Relaxed structures: P63/mmc CuAlO2(10-10) on I4/mmm Sr2TiO4(001)

2 cells of CuAlO2(10-10) on 4 of Sr2TiO4(001), with [1-210] along [1-10]; the film is strained by −2.8% and −3.1% in the plane and +1.6% along its normal. The learned potential PET-MAD placed the film on the substrate, for up to three pairs of terminations. DFT then relaxed up to 6 Å on each side of the interface, with the rest of the substrate held and the rest of the film rigid, and the same atoms of each slab alone.

The interface (32 Al, 32 Cu, 112 O, 24 Sr and 12 Ti atoms), relaxed in r2SCAN+rVV10:
212
Lattice="3.8813 3.8813 0 -7.7626 7.7626 0 0 0 51.84" pbc="T T F"
O -0.007 3.88 6.745
O 3.875 3.88 6.745
O -3.888 7.762 6.745
O -0.007 7.762 6.745
Sr -1.936 1.946 6.912
Sr 1.946 1.946 6.912
Sr -5.817 5.828 6.912
Sr -1.936 5.828 6.912
Ti 0.002 0.004 8.685
O -0.003 1.942 8.697
Ti -3.879 3.885 8.685
O -1.944 3.882 8.699
Ti 0.002 3.885 8.685
O 1.937 3.882 8.699
O -3.884 5.823 8.697
O -0.003 5.823 8.697
O -5.825 7.764 8.699
Ti -3.879 7.767 8.685
O -1.944 7.764 8.699
O -3.884 9.704 8.697
Sr -1.939 1.944 10.543
Sr 1.942 1.944 10.543
Sr -5.82 5.825 10.543
Sr -1.939 5.825 10.543
O -0.005 3.882 10.698
O 3.876 3.882 10.698
O -3.886 7.763 10.698
O -0.005 7.763 10.698
O -1.941 1.941 13.011
O 1.941 1.941 13.011
O -5.822 5.822 13.011
O -1.941 5.822 13.011
Sr 0 0 13.17
Sr -3.881 3.881 13.17
Sr 0 3.881 13.17
Sr -3.881 7.763 13.17
Ti -1.941 1.941 15.001
O 0 1.941 15.001
Ti 1.941 1.941 15.001
O -1.941 3.881 15.001
O 1.941 3.881 15.001
Ti -5.822 5.822 15.001
O -3.881 5.822 15.001
Ti -1.941 5.822 15.001
O 0 5.822 15.001
O -5.822 7.763 15.001
O -1.941 7.763 15.001
O -3.881 9.703 15.001
Sr 0 0 16.832
Sr -3.881 3.881 16.832
Sr 0 3.881 16.832
Sr -3.881 7.763 16.832
O -1.941 1.941 16.99
O 1.941 1.941 16.99
O -5.822 5.822 16.99
O -1.941 5.822 16.99
O -0.019 0.02 19.29
O -3.859 3.86 19.289
O 0.002 3.88 19.323
O -3.88 7.762 19.275
Sr -5.822 5.822 19.44
Sr -1.939 1.94 19.453
Sr -1.962 5.844 19.453
Sr -5.798 9.681 19.454
O -0.002 1.948 21.327
Ti -3.893 3.894 21.312
O -1.931 3.877 21.326
Ti 0.002 3.881 21.252
O 1.935 3.885 21.327
O -3.88 5.828 21.258
O 0.006 5.813 21.325
Ti -7.748 7.75 21.314
O -5.813 7.762 21.258
Ti -3.88 7.762 21.3
O -1.946 7.762 21.257
O -3.879 9.695 21.257
Sr -1.94 1.944 23.062
Sr 1.929 1.956 23.136
Sr -5.82 5.821 23.066
Sr -1.923 5.808 23.136
O -0.077 7.838 23.21
O -3.801 11.562 23.21
O 0.002 3.881 23.335
O -3.879 7.762 23.257
Cu 0.018 3.893 25.343
O 1.421 2.501 25.735
O -1.375 5.297 25.735
O -0.645 0.688 25.926
O -3.187 3.23 25.926
Cu -1.915 1.96 26.048
Al 0.888 1.108 26.72
Al 2.815 3.036 26.718
Al -2.767 4.762 26.721
Al -0.839 6.69 26.719
O -4.517 4.559 27.448
O -7.078 7.12 27.447
Cu -5.797 5.839 27.525
O -2.574 6.498 27.496
O -5.139 9.063 27.495
Cu -3.857 7.78 27.553
O 0.339 1.656 28.407
Cu -0.938 2.936 28.419
O 2.268 3.585 28.406
O -2.218 4.213 28.408
Cu 0.989 4.863 28.42
O -0.29 6.142 28.407
Al -3.869 3.911 29.198
Al -1.935 5.859 29.207
Al -7.726 7.767 29.197
Al -5.777 9.701 29.206
O -3.557 5.534 30.035
Cu -4.828 6.808 30.03
O -1.61 7.481 30.035
O -6.103 8.08 30.034
Cu -2.884 8.752 30.03
O -4.156 10.026 30.034
O -0.633 0.676 30.866
Cu -1.916 1.958 30.872
O 1.309 2.616 30.869
O -3.199 3.24 30.867
Cu 0.025 3.899 30.869
O -1.259 5.183 30.869
Al -2.886 4.869 31.705
Al -0.946 6.81 31.705
Al -6.768 8.751 31.703
Al -4.827 10.691 31.703
O -4.516 4.567 32.537
Cu -5.795 5.842 32.532
O -2.575 6.507 32.537
O -7.078 7.113 32.537
Cu -3.855 7.782 32.532
O -5.137 9.054 32.537
O 0.335 1.656 33.364
Cu -0.944 2.931 33.367
O 2.276 3.596 33.364
O -2.226 4.204 33.365
Cu 0.996 4.872 33.367
O -0.285 6.144 33.365
Al -3.857 3.899 34.198
Al -1.916 5.84 34.198
Al -7.738 7.78 34.197
Al -5.797 9.721 34.197
O -3.546 5.537 35.03
Cu -4.825 6.812 35.025
O -1.605 7.478 35.03
O -6.108 8.084 35.03
Cu -2.884 8.753 35.025
O -4.167 10.024 35.03
O -0.635 0.685 35.857
Cu -1.915 1.961 35.861
O 1.306 2.626 35.857
O -3.196 3.233 35.859
Cu 0.026 3.901 35.861
O -1.256 5.174 35.859
Al -2.886 4.869 36.691
Al -0.946 6.81 36.691
Al -6.768 8.751 36.69
Al -4.827 10.691 36.69
O -4.516 4.567 37.523
Cu -5.795 5.842 37.519
O -2.575 6.507 37.523
O -7.078 7.113 37.523
Cu -3.855 7.782 37.519
O -5.137 9.054 37.523
O 0.335 1.656 38.35
Cu -0.944 2.931 38.354
O 2.276 3.596 38.35
O -2.226 4.204 38.352
Cu 0.996 4.872 38.354
O -0.285 6.144 38.352
Al -3.857 3.899 39.184
Al -1.916 5.84 39.184
Al -7.738 7.78 39.183
Al -5.797 9.721 39.183
O -3.544 5.527 40.016
Cu -4.825 6.812 40.013
O -1.603 7.468 40.016
O -6.111 8.092 40.016
Cu -2.884 8.753 40.013
O -4.17 10.033 40.016
O -0.643 0.686 40.85
O 1.298 2.627 40.85
Cu -1.914 1.961 40.862
O -3.189 3.231 40.852
Cu 0.027 3.901 40.862
O -1.248 5.172 40.852
Al 0.98 1.002 41.684
Al 2.92 2.943 41.684
Al -2.873 4.855 41.685
Al -0.932 6.796 41.685
O -4.521 4.562 42.469
Cu -5.797 5.841 42.47
O -2.58 6.503 42.469
O -7.076 7.116 42.469
Cu -3.856 7.781 42.47
O -5.135 9.057 42.469
Cu -0.946 2.93 43.348
Cu 0.995 4.87 43.348
O 0.341 1.642 43.428
O 2.282 3.583 43.428
O -2.234 4.216 43.432
O -0.294 6.157 43.432
Al -3.984 4.026 44.17
Al -2.044 5.967 44.17
Al -7.613 7.654 44.169
Al -5.672 9.595 44.169
O -3.527 5.509 45.043
O -1.586 7.449 45.043
O -6.131 8.112 45.042
O -4.191 10.053 45.042
Cu -4.828 6.812 45.105
Cu -2.887 8.753 45.105

The strained slab of P63/mmc CuAlO2(10-10) alone (32 Al, 32 Cu and 64 O atoms), relaxed in r2SCAN+rVV10:
128
Lattice="3.8813 3.8813 0 -7.7626 7.7626 0 0 0 33.6" pbc="T T F"
O -0.613 0.657 7.202
Cu -1.915 1.96 7.168
O 1.328 2.597 7.202
O -3.218 3.262 7.203
Cu 0.025 3.9 7.168
O -1.278 5.203 7.203
Al 0.867 1.118 8.078
Al 2.808 3.059 8.078
Al -2.757 4.742 8.079
Al -0.816 6.682 8.079
O -4.511 4.555 8.817
O -2.57 6.496 8.817
O -7.082 7.126 8.815
O -5.141 9.067 8.815
Cu -5.797 5.841 8.912
Cu -3.856 7.781 8.912
O 0.333 1.651 9.77
Cu -0.945 2.93 9.781
O 2.274 3.592 9.77
O -2.223 4.207 9.771
Cu 0.996 4.87 9.781
O -0.282 6.148 9.771
Al -3.872 3.916 10.559
Al -1.931 5.856 10.559
Al -7.721 7.765 10.557
Al -5.78 9.705 10.557
O -3.554 5.539 11.392
Cu -4.826 6.811 11.386
O -1.613 7.479 11.392
O -6.099 8.083 11.39
Cu -2.885 8.752 11.386
O -4.158 10.024 11.39
O -0.631 0.676 12.226
Cu -1.914 1.959 12.231
O 1.31 2.616 12.226
O -3.198 3.242 12.228
Cu 0.027 3.9 12.231
O -1.258 5.183 12.228
Al -2.885 4.87 13.064
Al -0.944 6.811 13.064
Al -6.766 8.751 13.062
Al -4.826 10.692 13.062
O -4.515 4.567 13.896
Cu -5.794 5.842 13.891
O -2.574 6.508 13.896
O -7.077 7.114 13.896
Cu -3.854 7.783 13.891
O -5.136 9.055 13.896
O 0.336 1.657 14.723
Cu -0.943 2.932 14.726
O 2.277 3.597 14.723
O -2.225 4.205 14.724
Cu 0.998 4.872 14.726
O -0.284 6.145 14.724
Al -3.855 3.9 15.557
Al -1.915 5.84 15.557
Al -7.737 7.781 15.555
Al -5.796 9.722 15.555
O -3.545 5.538 16.389
Cu -4.824 6.813 16.384
O -1.604 7.479 16.389
O -6.106 8.084 16.389
Cu -2.883 8.753 16.384
O -4.166 10.025 16.389
O -0.634 0.686 17.216
Cu -1.913 1.961 17.22
O 1.307 2.627 17.216
O -3.195 3.234 17.217
Cu 0.027 3.902 17.22
O -1.255 5.175 17.217
Al -2.885 4.87 18.05
Al -0.944 6.811 18.05
Al -6.766 8.751 18.049
Al -4.826 10.692 18.049
O -4.515 4.567 18.882
Cu -5.794 5.842 18.877
O -2.574 6.508 18.882
O -7.077 7.114 18.882
Cu -3.854 7.783 18.877
O -5.136 9.055 18.882
O 0.336 1.657 19.709
Cu -0.943 2.932 19.713
O 2.277 3.597 19.709
O -2.225 4.205 19.711
Cu 0.998 4.872 19.713
O -0.284 6.145 19.711
Al -3.855 3.9 20.543
Al -1.915 5.84 20.543
Al -7.737 7.781 20.542
Al -5.796 9.722 20.542
O -3.543 5.528 21.375
Cu -4.824 6.813 21.372
O -1.602 7.469 21.375
O -6.109 8.093 21.374
Cu -2.883 8.753 21.372
O -4.169 10.034 21.374
O -0.642 0.687 22.209
Cu -1.913 1.962 22.221
O 1.299 2.627 22.209
O -3.188 3.232 22.211
Cu 0.028 3.902 22.221
O -1.247 5.173 22.211
Al 0.981 1.003 23.042
Al 2.921 2.944 23.042
Al -2.872 4.856 23.044
Al -0.931 6.796 23.044
O -4.52 4.563 23.828
Cu -5.796 5.842 23.829
O -2.579 6.504 23.828
O -7.075 7.117 23.828
Cu -3.855 7.782 23.829
O -5.134 9.058 23.828
Cu -0.945 2.931 24.706
Cu 0.996 4.871 24.706
O 0.342 1.643 24.787
O 2.283 3.583 24.787
O -2.233 4.217 24.791
O -0.292 6.157 24.791
Al -3.983 4.027 25.529
Al -2.043 5.968 25.529
Al -7.612 7.655 25.528
Al -5.671 9.596 25.528
O -3.526 5.51 26.402
O -1.585 7.45 26.402
O -6.13 8.113 26.401
O -4.19 10.054 26.401
Cu -4.827 6.813 26.464
Cu -2.886 8.753 26.464
